Relaxed point defects in N2S3O (Cc)

Each is one defect in a periodic cell, named by the atoms that it adds and removes. Nearby atoms may have rearranged, and its site needn't be the most stable one. Unless it was free, the lattice is the bulk crystal's, which may come from another functional.

One interstitial N atom (N21O10S30, charge -2, atomic moments summing to 0.6 μB), loosely relaxed in r2SCAN+rVV10:
61
Lattice="-6.9444 -4.511 6.4161 -8.2494 -4.511 -6.2403 3.146 -9.0221 -6.3721" pbc="T T T"
N -6.688 -14.537 -9.454
S -3.66 -11.543 -8.578
O -7.891 -9.309 -7.41
O -0.25 -9.043 -7.436
S -2.989 -7.842 -7.069
S -10.517 -16.989 -6.965
S -6.907 -12.553 -6.893
N -6.267 -11.116 -6.658
N -9.931 -15.554 -6.591
N -4.392 -7.982 -6.396
S 0.39 -9.672 -6.257
S -10.966 -14.354 -6.215
N -8.292 -12.569 -6.16
S -7.223 -9.873 -6.223
S -1.089 -11.254 -5.586
S -4.96 -6.771 -5.483
S -8.777 -11.264 -5.333
O -1.82 -8.824 -4.34
O -9.282 -8.773 -4.248
O -5.637 -4.404 -4.203
O -6.002 -13.132 -4.149
S -4.566 -10.097 -3.899
S -0.731 -5.598 -3.814
S -8.42 -5.523 -3.77
N -4.086 -11.57 -3.558
N -0.167 -7.064 -3.572
S -8.614 -14.703 -3.501
N -7.74 -6.929 -3.481
N -11.63 -11.63 -3.386
N -4.16 -2.582 -3.237
N -5.903 -9.847 -3.127
S -1.177 -8.261 -3.132
N -2.123 -5.51 -3.108
S -12.67 -12.788 -3.018
S -5.182 -12.65 -3.026
S -8.673 -8.179 -3.033
N -10.067 -14.726 -2.921
S -5.129 -3.854 -2.926
S -2.69 -6.794 -2.305
S -6.501 -11.008 -2.184
S -10.277 -6.813 -2.224
O -3.278 -9.27 -1.217
O -7.469 -4.839 -1.03
O -10.946 -9.115 -0.877
S -2.186 -3.232 -0.74
S -6.376 -7.875 -0.505
N -1.69 -1.772 -0.369
N -9.328 -10.951 -0.213
N -3.709 -12.556 -0.116
N -5.642 -6.446 -0.097
N -3.579 -3.435 -0.068
N -7.911 -7.783 0.117
S -6.561 -5.178 0.132
S -10.318 -9.762 0.289
S -4.286 -11.299 0.718
S -8.251 -6.689 1.225
O -4.792 -9.117 2.049
S -3.849 -5.582 2.576
N -7.645 -6.898 2.804
N -5.415 -5.425 2.867
S -6.275 -6.632 3.535

One interstitial S atom (N20O10S31, charge +2), loosely relaxed in r2SCAN+rVV10:
61
Lattice="-6.9444 -4.511 6.4161 -8.2494 -4.511 -6.2403 3.146 -9.0221 -6.3721" pbc="T T T"
N -6.831 -14.534 -9.413
S -3.547 -11.4 -8.846
O -7.841 -9.204 -7.287
S -10.607 -17.051 -6.829
S -6.851 -12.38 -6.798
N -6.168 -10.969 -6.664
S -3.1 -8.243 -6.735
N -10.041 -15.583 -6.63
S 0.271 -9.711 -6.368
S -6.951 -9.623 -6.215
N -4.483 -8.192 -6.016
N -8.096 -12.48 -5.867
S -1.245 -11.206 -5.615
S -4.983 -6.809 -5.331
S -8.626 -11.115 -5.086
O -9.354 -8.713 -4.351
O -5.692 -4.462 -4.347
O -5.62 -13.478 -4.246
O -1.742 -8.867 -4.161
S -8.349 -14.863 -3.77
S -0.647 -5.664 -3.804
S -8.545 -5.469 -3.661
N -4.106 -11.645 -3.456
N -11.524 -11.478 -3.529
S -4.54 -10.144 -3.443
N -0.084 -7.091 -3.386
N -7.869 -6.885 -3.415
N -4.048 -2.778 -3.438
N -9.807 -14.689 -3.236
N -2.075 -5.516 -3.184
S -12.507 -12.724 -3.139
S -8.661 -11.494 -3.072
S -8.821 -8.159 -3.075
S -5.149 -3.924 -3.078
S -5.064 -12.891 -3.032
N -6.042 -9.992 -3.006
S -1.138 -8.263 -2.956
S -10.471 -6.862 -2.301
S -2.68 -6.733 -2.319
S -6.729 -11.262 -2.238
O -3.386 -9.318 -1.346
O -7.306 -13.644 -1.173
O -10.963 -9.454 -1.098
O -7.491 -4.618 -0.992
S -6.068 -7.738 -0.742
S -2.394 -3.327 -0.716
N -1.845 -1.862 -0.454
N -5.644 -6.26 -0.381
N -9.406 -11.3 -0.245
S -2.823 -9.86 -0.067
N -7.439 -8.041 -0.062
N -3.8 -3.446 -0.057
N -3.819 -12.569 -0.038
S -10.34 -9.99 0.126
S -6.759 -5.208 0.155
S -4.421 -11.243 0.668
S -8.136 -6.893 0.827
O -4.842 -8.779 1.87
S -3.884 -5.519 2.45
N -5.299 -5.477 3.104
S -5.838 -6.781 3.888

One interstitial S atom (N20O10S31, charge -2), loosely relaxed in r2SCAN+rVV10:
61
Lattice="-6.9444 -4.511 6.4161 -8.2494 -4.511 -6.2403 3.146 -9.0221 -6.3721" pbc="T T T"
N -6.466 -14.4 -9.445
S -3.386 -11.412 -8.695
O -7.952 -9.304 -7.48
S -10.505 -16.921 -6.833
S -7.28 -12.474 -6.811
N -4.054 -7.992 -6.726
N -8.889 -12.21 -6.563
N -9.95 -15.479 -6.474
N -6.472 -11.109 -6.314
S 0.532 -9.903 -6.33
S -7.274 -9.755 -6.2
S -10.99 -14.3 -6.037
S -4.827 -6.879 -5.832
S -1.112 -11.273 -5.612
S -9.301 -11.127 -5.452
O -1.668 -8.839 -4.535
O -5.561 -4.437 -4.328
O -9.792 -8.574 -4.171
O -5.579 -13.327 -4.065
S -4.432 -10.052 -3.941
S -8.269 -5.654 -3.822
S -0.912 -5.557 -3.849
N -3.843 -11.519 -3.656
S -8.264 -14.721 -3.642
S -8.594 -11.57 -3.63
N -0.214 -6.974 -3.632
N -7.816 -7.136 -3.484
N -11.805 -11.687 -3.32
S -1.119 -8.266 -3.28
N -2.354 -5.625 -3.227
S -4.992 -3.881 -3.079
N -9.695 -14.635 -3.01
S -4.77 -12.678 -3.018
S -8.961 -8.202 -3.015
S -12.801 -12.913 -2.927
N -5.624 -9.851 -2.938
S -2.805 -6.974 -2.466
S -10.245 -6.54 -2.154
S -6.071 -11.066 -2.012
O -6.939 -13.745 -1.12
O -7.186 -4.716 -1.128
O -3.394 -9.254 -1.003
O -10.935 -9.054 -1.045
S -9.564 -12.194 -0.85
S -2.334 -3.56 -0.691
S -6.217 -7.875 -0.464
N -1.684 -2.142 -0.397
N -9.174 -10.751 -0.3
N -5.599 -6.442 -0.151
N -3.756 -3.563 -0.045
N -3.655 -12.563 0.081
S -10.33 -9.718 0.139
N -7.664 -7.899 0.13
S -6.618 -5.206 0.145
S -8.222 -6.599 0.907
S -4.25 -11.346 0.959
O -5.117 -8.971 2.067
S -4.117 -5.719 2.711
N -10.909 -7.193 2.967
N -5.545 -5.667 3.338
S -6.124 -6.988 4.084

One interstitial S atom (N20O10S31, charge +1, atomic moments summing to 0.7 μB), loosely relaxed in r2SCAN+rVV10:
61
Lattice="-6.9444 -4.511 6.4161 -8.2494 -4.511 -6.2403 3.146 -9.0221 -6.3721" pbc="T T T"
N -6.804 -14.514 -9.409
S -3.489 -11.325 -8.738
O -0.284 -9.175 -7.535
O -7.753 -9.258 -7.363
S -6.829 -12.498 -6.869
S -10.583 -17.017 -6.796
S -3.115 -8.101 -6.695
N -9.984 -15.575 -6.53
N -6.217 -11.086 -6.492
N -8.323 -12.533 -6.306
S 0.337 -9.764 -6.324
S -7.168 -9.819 -6.135
N -4.556 -8.109 -6.094
S -1.182 -11.27 -5.6
S -8.904 -11.288 -5.523
S -5.126 -6.767 -5.389
O -1.772 -8.905 -4.26
O -9.462 -8.727 -4.344
O -5.729 -4.388 -4.289
O -5.524 -13.585 -4.207
S -0.72 -5.616 -3.882
S -8.357 -14.756 -3.744
S -8.533 -5.495 -3.693
N -0.146 -7.061 -3.588
N -4.076 -11.638 -3.54
S -4.521 -10.136 -3.51
N -7.896 -6.929 -3.471
N -11.585 -11.47 -3.416
N -2.12 -5.5 -3.201
N -9.785 -14.598 -3.133
S -1.144 -8.255 -3.09
S -8.867 -8.184 -3.099
S -5.121 -3.836 -3.057
S -5.006 -12.886 -3.036
S -12.552 -12.738 -3.05
S -8.518 -11.41 -2.967
N -5.975 -9.949 -2.99
S -2.691 -6.764 -2.371
S -10.464 -6.824 -2.278
S -6.703 -11.243 -2.249
O -3.262 -9.291 -1.283
O -7.291 -4.653 -1.067
O -10.988 -9.352 -1.024
S -5.973 -7.794 -0.734
S -2.324 -3.37 -0.708
N -1.773 -1.916 -0.404
N -5.529 -6.332 -0.338
N -9.455 -11.16 -0.062
N -7.388 -8.054 -0.129
N -3.736 -3.498 -0.061
N -3.807 -12.524 -0.037
S -2.753 -9.83 0.01
S -6.647 -5.245 0.126
S -10.443 -9.892 0.239
S -4.393 -11.202 0.696
S -8.09 -6.895 0.745
O -4.875 -8.781 1.946
S -3.977 -5.529 2.578
N -10.988 -7.193 2.948
N -5.404 -5.523 3.215
S -5.92 -6.85 3.981

One interstitial S atom (N20O10S31, charge -1, atomic moments summing to 0.6 μB), loosely relaxed in r2SCAN+rVV10:
61
Lattice="-6.9444 -4.511 6.4161 -8.2494 -4.511 -6.2403 3.146 -9.0221 -6.3721" pbc="T T T"
N -6.536 -14.454 -9.425
S -3.41 -11.409 -8.701
O -7.915 -9.255 -7.504
S -2.744 -7.759 -7.17
S -7.076 -12.452 -6.867
S -10.516 -16.942 -6.813
N -4.183 -7.994 -6.617
N -9.954 -15.499 -6.471
N -8.637 -12.368 -6.484
N -6.374 -11.047 -6.449
S 0.491 -9.837 -6.322
S -7.297 -9.761 -6.233
S -10.992 -14.312 -6.054
S -4.898 -6.84 -5.735
S -1.149 -11.234 -5.634
S -9.113 -11.174 -5.472
O -1.723 -8.833 -4.496
O -5.596 -4.464 -4.298
O -9.705 -8.621 -4.231
O -5.581 -13.31 -4.076
S -4.444 -10.033 -3.913
S -8.319 -5.633 -3.787
S -0.9 -5.581 -3.811
S -8.278 -14.771 -3.661
S -8.564 -11.624 -3.65
N -3.857 -11.496 -3.682
N -0.234 -7.001 -3.598
N -7.814 -7.106 -3.491
N -11.771 -11.645 -3.395
N -3.979 -2.722 -3.433
S -1.169 -8.282 -3.237
N -2.328 -5.608 -3.18
S -5.027 -3.904 -3.051
N -9.709 -14.652 -3.04
S -12.771 -12.857 -2.968
S -4.774 -12.666 -3.026
S -8.922 -8.222 -3.049
N -5.651 -9.859 -2.932
S -2.829 -6.949 -2.428
S -10.287 -6.642 -2.175
S -6.055 -11.077 -1.979
O -6.972 -13.687 -1.121
O -7.241 -4.707 -1.103
O -3.366 -9.256 -1.034
O -10.935 -9.11 -1.049
S -2.33 -3.486 -0.672
S -6.238 -7.879 -0.482
N -1.698 -2.065 -0.382
N -9.231 -10.83 -0.265
N -5.627 -6.442 -0.202
N -3.761 -3.517 -0.056
N -3.674 -12.567 0.088
N -7.666 -7.923 0.146
S -6.64 -5.21 0.149
S -10.35 -9.736 0.16
S -4.262 -11.33 0.942
S -8.215 -6.627 0.939
O -5.114 -8.932 2.047
S -4.075 -5.676 2.62
N -5.491 -5.592 3.27
S -6.074 -6.891 4.041

One interstitial O atom (N20O11S30, charge +2), loosely relaxed in r2SCAN+rVV10:
61
Lattice="-6.9444 -4.511 6.4161 -8.2494 -4.511 -6.2403 3.146 -9.0221 -6.3721" pbc="T T T"
N -6.756 -14.53 -9.397
S -3.493 -11.269 -8.709
O -7.853 -9.166 -7.434
O -0.154 -9 -7.366
S -6.784 -12.433 -6.855
S -10.656 -16.923 -6.829
S -2.992 -7.96 -6.85
N -6.255 -10.965 -6.631
N -10.059 -15.485 -6.528
N -8.239 -12.526 -6.274
N -4.434 -8.054 -6.255
S -7.279 -9.757 -6.208
S 0.358 -9.732 -6.204
O -2.697 -11.095 -6.058
S -8.886 -11.25 -5.542
S -5.058 -6.775 -5.497
S -1.396 -11.329 -5.437
O -5.627 -13.386 -4.344
O -9.456 -8.771 -4.322
O -1.748 -8.862 -4.19
O -5.688 -4.38 -4.175
S -8.493 -14.661 -3.884
S -4.567 -10.198 -3.774
S -0.815 -5.475 -3.763
S -8.47 -5.528 -3.672
N -7.867 -6.977 -3.473
N -0.239 -6.927 -3.547
N -11.626 -11.567 -3.35
N -4.028 -11.643 -3.427
N -9.922 -14.577 -3.189
N -6.036 -10.089 -3.22
S -5.08 -12.844 -3.08
S -8.856 -8.209 -3.078
N -2.233 -5.405 -3.101
S -1.202 -8.141 -3.025
S -5.037 -3.741 -3.015
S -12.65 -12.759 -2.898
S -6.676 -11.345 -2.453
S -10.445 -6.821 -2.261
S -2.806 -6.694 -2.321
O -3.377 -9.204 -1.225
O -7.155 -4.653 -1.097
O -10.967 -9.161 -1.003
S -6.168 -7.965 -0.652
N -5.6 -6.522 -0.361
N -1.841 -1.952 -0.367
S -2.344 -3.431 -0.327
N -9.403 -11.001 -0.206
N -3.866 -12.447 -0.006
S -2.826 -9.731 0.041
N -7.603 -8.065 -0.04
S -6.607 -5.321 0.102
S -10.425 -9.802 0.212
N -3.816 -3.569 0.173
S -4.451 -11.156 0.756
S -8.192 -6.804 0.776
O -4.97 -8.873 2.132
S -3.939 -5.612 2.601
N -11.019 -7.035 2.865
N -5.379 -5.501 3.203
S -5.984 -6.757 4.012

One interstitial O atom (N20O11S30, charge -2), loosely relaxed in r2SCAN+rVV10:
61
Lattice="-6.9444 -4.511 6.4161 -8.2494 -4.511 -6.2403 3.146 -9.0221 -6.3721" pbc="T T T"
N -6.754 -14.575 -9.468
S -3.613 -11.512 -8.559
O -7.732 -9.226 -7.407
S -6.821 -12.53 -6.942
S -2.938 -7.884 -6.933
S -10.569 -16.902 -6.827
N -6.186 -11.098 -6.644
N -9.971 -15.469 -6.459
N -8.234 -12.552 -6.261
S 0.434 -9.669 -6.28
N -4.349 -8.032 -6.282
S -10.992 -14.239 -6.164
S -7.139 -9.859 -6.207
S -1.046 -11.248 -5.618
S -8.736 -11.251 -5.436
S -4.955 -6.799 -5.431
O -9.356 -8.755 -4.402
O -1.711 -8.779 -4.374
O -5.938 -13.142 -4.182
O -5.68 -4.424 -4.198
S -4.477 -10.134 -3.864
S -8.462 -5.519 -3.756
S -0.722 -5.49 -3.8
S -8.555 -14.73 -3.509
N -11.51 -11.598 -3.471
N -4.009 -11.612 -3.513
N -7.787 -6.956 -3.518
N -0.153 -6.956 -3.546
N -4.148 -2.631 -3.28
S -8.726 -8.214 -3.165
N -2.149 -5.449 -3.163
N -5.833 -9.879 -3.122
S -1.133 -8.186 -3.145
S -5.132 -12.69 -3.038
N -9.996 -14.704 -2.91
S -12.484 -12.769 -2.898
S -5.148 -3.872 -2.931
S -2.723 -6.748 -2.393
S -10.33 -6.879 -2.28
S -6.464 -11.048 -2.21
O -3.266 -9.187 -1.196
O -7.159 -13.552 -1.038
O -11.029 -9.262 -1.003
O -7.366 -4.739 -1.028
S -2.16 -3.222 -0.793
S -6.644 -7.998 -0.502
N -1.652 -1.77 -0.415
N -9.337 -10.946 -0.18
N -8.228 -7.807 -0.114
N -3.559 -3.423 -0.129
N -3.784 -12.437 -0.029
N -5.872 -6.621 -0.032
S -10.392 -9.768 0.226
S -6.777 -5.329 0.247
S -4.371 -11.154 0.753
S -8.574 -6.717 1.017
O -4.935 -8.916 2.225
O -8.038 -7.141 2.351
S -3.864 -5.648 2.433
N -5.183 -5.492 3.259
S -5.687 -6.718 4.164

One interstitial O atom (N20O11S30, charge +1, atomic moments summing to 0.7 μB), loosely relaxed in r2SCAN+rVV10:
61
Lattice="-6.9444 -4.511 6.4161 -8.2494 -4.511 -6.2403 3.146 -9.0221 -6.3721" pbc="T T T"
N -6.74 -14.538 -9.398
S -3.506 -11.222 -8.748
O -7.875 -9.192 -7.403
O -0.171 -9.017 -7.359
S -6.81 -12.421 -6.882
S -3.006 -7.914 -6.885
S -10.679 -16.962 -6.829
N -6.246 -10.971 -6.597
N -10.076 -15.523 -6.547
N -8.243 -12.518 -6.264
N -4.439 -8.016 -6.275
S -7.269 -9.768 -6.184
S 0.364 -9.727 -6.193
O -2.679 -11.107 -6.047
S -8.847 -11.25 -5.471
S -5.048 -6.735 -5.504
S -1.38 -11.339 -5.421
O -5.638 -13.376 -4.324
O -9.463 -8.758 -4.328
O -1.793 -8.831 -4.272
O -5.67 -4.356 -4.18
S -8.445 -14.634 -3.857
S -4.557 -10.171 -3.772
S -0.822 -5.522 -3.774
S -8.446 -5.546 -3.636
N -0.23 -6.967 -3.521
N -4.031 -11.622 -3.427
N -7.856 -7.002 -3.424
N -11.631 -11.609 -3.319
N -9.875 -14.524 -3.196
N -6.012 -10.047 -3.206
S -5.086 -12.813 -3.074
S -8.869 -8.223 -3.069
S -1.22 -8.186 -3.069
N -2.235 -5.448 -3.112
S -5.038 -3.717 -3.01
S -12.679 -12.804 -2.949
S -6.666 -11.296 -2.433
S -10.451 -6.829 -2.269
S -2.8 -6.745 -2.327
O -3.384 -9.213 -1.209
O -7.179 -4.671 -1.142
O -10.998 -9.198 -1.047
S -6.156 -7.925 -0.638
N -1.842 -1.945 -0.369
N -5.588 -6.48 -0.335
S -2.338 -3.428 -0.337
N -9.388 -10.97 -0.194
N -3.875 -12.501 0.004
S -2.837 -9.777 0.042
N -7.592 -8.021 -0.033
S -6.612 -5.28 0.085
S -10.422 -9.77 0.192
N -3.803 -3.575 0.171
S -4.455 -11.195 0.764
S -8.19 -6.751 0.768
O -5.01 -8.835 2.044
S -3.938 -5.647 2.625
N -10.997 -7.025 2.885
N -5.377 -5.542 3.221
S -5.99 -6.814 4.009

One interstitial O atom (N20O11S30, charge -1, atomic moments summing to 0.6 μB), loosely relaxed in r2SCAN+rVV10:
61
Lattice="-6.9444 -4.511 6.4161 -8.2494 -4.511 -6.2403 3.146 -9.0221 -6.3721" pbc="T T T"
N -6.756 -14.558 -9.422
S -3.573 -11.432 -8.6
O -7.741 -9.204 -7.391
S -6.822 -12.489 -6.872
S -2.981 -7.908 -6.903
S -10.612 -16.912 -6.822
N -6.203 -11.058 -6.59
N -10.02 -15.474 -6.51
S 0.389 -9.691 -6.293
N -4.396 -8.012 -6.251
N -8.245 -12.522 -6.233
S -7.174 -9.816 -6.171
S -11.038 -14.251 -6.143
S -1.076 -11.298 -5.654
S -8.783 -11.221 -5.436
S -4.983 -6.75 -5.432
O -9.389 -8.774 -4.361
O -1.75 -8.844 -4.331
O -5.841 -13.199 -4.217
O -5.716 -4.378 -4.242
S -4.493 -10.137 -3.813
S -0.744 -5.561 -3.78
S -8.472 -5.535 -3.678
S -8.518 -14.689 -3.59
N -11.531 -11.57 -3.473
N -3.998 -11.605 -3.483
N -7.845 -6.974 -3.477
N -0.186 -7.023 -3.505
N -4.131 -2.6 -3.38
N -2.176 -5.493 -3.159
N -5.874 -9.928 -3.115
S -8.812 -8.231 -3.108
S -1.189 -8.239 -3.101
N -9.947 -14.639 -2.963
S -5.103 -12.722 -3.037
S -5.139 -3.825 -2.996
S -12.501 -12.753 -2.909
S -2.768 -6.779 -2.379
S -10.424 -6.864 -2.288
S -6.506 -11.123 -2.236
O -3.357 -9.192 -1.15
O -7.334 -4.723 -1.072
O -7.203 -13.574 -1.05
O -11.006 -9.24 -1.025
S -2.174 -3.227 -0.831
S -6.354 -7.91 -0.542
N -1.681 -1.779 -0.429
N -9.355 -10.972 -0.187
N -3.57 -3.451 -0.177
N -7.906 -7.896 -0.097
N -5.69 -6.492 -0.129
N -3.796 -12.466 0.031
S -10.387 -9.772 0.206
S -6.694 -5.266 0.187
S -4.371 -11.185 0.832
S -8.397 -6.755 0.949
O -4.957 -8.882 2.204
O -7.999 -7.142 2.326
S -3.892 -5.623 2.461
N -5.219 -5.494 3.276
S -5.696 -6.728 4.187

N in place of one S atom (N21O10S29, charge +1), loosely relaxed in r2SCAN+rVV10:
60
Lattice="-6.9444 -4.511 6.4161 -8.2494 -4.511 -6.2403 3.146 -9.0221 -6.3721" pbc="T T T"
N -6.511 -14.441 -9.684
N -4.219 -11.254 -9.133
N -3.762 -10.24 -9.142
O -0.384 -9.625 -7.899
O -8.149 -9.184 -7.325
S -6.863 -12.378 -7.062
S -2.922 -7.802 -7.15
S -10.632 -16.989 -6.894
N -6.337 -10.904 -6.812
N -10.047 -15.553 -6.594
N -4.324 -7.937 -6.482
S 0.413 -10.086 -6.428
N -8.181 -12.57 -6.249
S -7.345 -9.771 -6.222
S -4.911 -6.669 -5.668
S -1.217 -11.199 -5.413
S -8.719 -11.355 -5.334
O -1.632 -8.765 -4.561
O -5.704 -13.163 -4.382
O -5.156 -4.147 -4.382
O -9.262 -8.861 -4.164
S -4.599 -9.942 -3.876
S -8.186 -5.579 -3.815
S -0.793 -5.516 -3.814
N -4.001 -11.398 -3.665
N -0.16 -6.951 -3.589
S -12.185 -10.167 -3.503
N -7.673 -7.018 -3.422
S -1.126 -8.221 -3.271
S -4.982 -12.616 -3.216
N -11.734 -11.64 -3.17
N -2.236 -5.531 -3.221
N -5.963 -9.866 -3.118
S -8.738 -8.171 -2.963
S -7.464 -15.07 -2.854
S -12.866 -12.782 -2.863
S -5.005 -4.115 -2.923
S -2.77 -6.876 -2.495
S -10.32 -6.628 -2.46
S -6.487 -11.159 -2.319
N -4.345 -2.865 -2.331
O -3.314 -9.209 -1.243
O -10.926 -9.027 -1.139
O -7.291 -4.659 -1.047
N -9.306 -10.865 -0.452
S -6.123 -7.833 -0.481
N -1.827 -2.309 -0.313
N -5.622 -6.366 -0.153
S -2.445 -3.807 -0.173
N -3.845 -12.539 -0.094
S -2.796 -9.807 0.006
S -10.308 -9.671 0.041
N -7.575 -7.99 0.072
S -6.72 -5.202 0.197
N -3.839 -3.596 0.473
S -4.45 -11.239 0.652
S -8.255 -6.744 0.846
O -5.059 -8.853 2.094
N -5.419 -5.469 3.177
S -6.159 -6.708 3.921

N in place of one S atom (N21O10S29, charge -1), loosely relaxed in r2SCAN+rVV10:
60
Lattice="-6.9444 -4.511 6.4161 -8.2494 -4.511 -6.2403 3.146 -9.0221 -6.3721" pbc="T T T"
N -6.665 -14.445 -9.353
S -3.45 -11.287 -8.689
O -7.86 -9.206 -7.564
O -0.249 -9.218 -7.463
N -6.919 -12.336 -6.923
S -3 -7.889 -6.915
S -10.636 -16.963 -6.835
N -6.348 -11.167 -6.809
N -10.033 -15.524 -6.568
N -8.087 -12.592 -6.485
S -7.366 -9.896 -6.313
S 0.364 -9.804 -6.251
N -4.422 -8.002 -6.288
S -11.022 -14.294 -6.169
S -8.78 -11.246 -5.625
S -1.18 -11.277 -5.509
S -5.024 -6.742 -5.478
O -1.813 -8.849 -4.355
O -5.622 -4.296 -4.278
O -5.65 -13.429 -4.173
O -9.581 -8.715 -4.165
S -4.62 -10.175 -3.823
S -8.411 -14.579 -3.73
S -8.413 -5.554 -3.659
S -0.79 -5.6 -3.716
N -4.023 -11.602 -3.479
N -0.237 -7.062 -3.5
N -7.86 -7.015 -3.377
N -11.603 -11.584 -3.316
N -9.826 -14.514 -3.073
N -6.012 -10.053 -3.131
S -1.247 -8.277 -3.107
N -2.239 -5.527 -3.143
S -5.017 -3.704 -3.062
S -5.021 -12.802 -2.999
S -8.91 -8.191 -2.962
S -12.624 -12.8 -2.92
S -2.834 -6.828 -2.38
S -6.565 -11.301 -2.27
S -10.398 -6.673 -2.154
O -7.089 -4.711 -1.155
O -3.415 -9.245 -1.146
O -11.026 -9.177 -0.989
S -2.332 -3.433 -0.596
S -6.159 -7.94 -0.502
N -1.764 -1.981 -0.312
N -9.384 -10.949 -0.197
N -5.572 -6.501 -0.195
N -3.75 -3.527 0.048
N -3.795 -12.516 0.077
N -7.614 -7.997 0.06
S -6.593 -5.263 0.117
S -10.416 -9.759 0.226
S -8.212 -6.695 0.807
S -4.34 -11.229 0.885
O -4.944 -8.858 2.079
S -3.945 -5.636 2.622
N -10.961 -6.999 2.927
N -5.377 -5.564 3.234
S -5.955 -6.854 4.03

N in place of one O atom (N21O9S30, charge +1), loosely relaxed in r2SCAN+rVV10:
60
Lattice="-6.9444 -4.511 6.4161 -8.2494 -4.511 -6.2403 3.146 -9.0221 -6.3721" pbc="T T T"
S -3.832 -11.43 -9.621
N -6.723 -14.633 -9.461
O -7.83 -9.264 -7.406
O -0.317 -9.193 -7.4
S -10.668 -16.977 -7.123
N -10.134 -15.514 -6.985
S -6.758 -12.482 -6.925
S -3.203 -7.838 -6.654
N -6.193 -11.035 -6.618
N -8.181 -12.595 -6.289
S -7.23 -9.844 -6.187
S 0.286 -9.768 -6.18
N -4.636 -7.83 -6.029
S -8.771 -11.333 -5.464
S -1.265 -11.267 -5.496
S -5.189 -6.471 -5.355
O -1.865 -8.796 -4.273
O -5.775 -13.381 -4.231
O -9.415 -8.948 -4.205
N -6.112 -3.583 -3.972
S -0.646 -5.586 -3.847
S -8.376 -14.524 -3.67
S -4.643 -10.198 -3.717
S -8.433 -5.706 -3.688
N -0.15 -7.058 -3.547
N -4.088 -11.658 -3.426
N -7.847 -7.138 -3.362
N -11.533 -11.624 -3.287
N -9.959 -14.626 -3.235
N -2.05 -5.412 -3.19
S -4.694 -3.72 -3.164
S -1.219 -8.203 -3.084
S -5.13 -12.842 -3.015
N -6.042 -10.08 -3.034
S -8.868 -8.351 -2.968
S -12.507 -12.853 -2.844
S -2.689 -6.642 -2.357
S -10.466 -6.887 -2.301
S -6.638 -11.338 -2.217
O -7.037 -4.593 -1.196
O -11.099 -9.187 -1.069
O -3.418 -9.02 -1.03
S -6.135 -7.881 -0.523
S -2.326 -3.395 -0.479
N -5.561 -6.431 -0.243
N -1.799 -1.928 -0.203
N -9.518 -10.904 -0.058
N -3.722 -12.608 -0.03
S -2.72 -9.809 -0.017
N -7.601 -7.938 0.009
S -6.567 -5.184 0.074
N -3.769 -3.513 0.104
S -10.504 -9.641 0.206
S -8.223 -6.631 0.725
S -4.267 -11.363 0.835
O -4.695 -9.073 2.181
S -3.901 -5.713 2.546
N -10.818 -6.906 3.1
N -5.368 -5.665 3.07
S -5.946 -6.929 3.895

N in place of one O atom (N21O9S30, charge -1), loosely relaxed in r2SCAN+rVV10:
60
Lattice="-6.9444 -4.511 6.4161 -8.2494 -4.511 -6.2403 3.146 -9.0221 -6.3721" pbc="T T T"
N -6.677 -14.533 -9.386
S -3.547 -11.263 -8.829
O -0.238 -9.171 -7.457
O -7.857 -9.176 -7.386
S -3.006 -8.016 -6.912
S -6.806 -12.391 -6.835
N -6.242 -10.943 -6.531
S -10.502 -16.984 -6.43
N -10.047 -15.456 -6.309
S 0.364 -9.807 -6.269
N -4.444 -8.062 -6.319
N -8.241 -12.485 -6.232
S -7.273 -9.741 -6.149
S -1.228 -11.277 -5.578
S -5.035 -6.739 -5.567
S -8.846 -11.212 -5.443
N -5.693 -4.373 -4.713
O -1.787 -8.918 -4.261
O -5.539 -13.356 -4.245
O -9.458 -8.791 -4.242
S -0.793 -5.689 -3.768
S -8.394 -14.583 -3.717
S -4.536 -10.118 -3.7
S -8.421 -5.57 -3.699
N -3.963 -11.561 -3.402
N -11.655 -11.508 -3.374
N -0.2 -7.12 -3.438
N -7.823 -7.018 -3.446
S -5.153 -3.807 -3.414
N -2.226 -5.612 -3.156
N -9.83 -14.461 -3.103
N -5.98 -10.034 -3.115
S -4.98 -12.77 -3.006
S -12.683 -12.705 -2.964
S -1.214 -8.331 -3.029
S -8.82 -8.237 -3.027
S -6.575 -11.312 -2.321
S -2.803 -6.884 -2.34
S -10.37 -6.804 -2.211
O -3.352 -9.255 -1.169
O -10.895 -9.26 -1.102
O -7.278 -4.74 -1.073
S -2.415 -3.413 -0.726
S -6.147 -7.935 -0.589
N -1.801 -1.997 -0.371
N -5.58 -6.48 -0.328
N -9.353 -11.084 -0.231
N -3.828 -3.506 -0.071
N -3.794 -12.511 0.079
S -10.368 -9.854 0.148
N -7.54 -8.045 0.107
S -6.603 -5.288 0.119
S -2.89 -9.774 0.153
S -4.465 -11.199 0.826
S -8.103 -6.778 0.939
O -5.111 -8.702 2.068
S -3.97 -5.538 2.615
N -11.014 -7.037 2.79
N -5.365 -5.433 3.308
S -5.936 -6.708 4.116
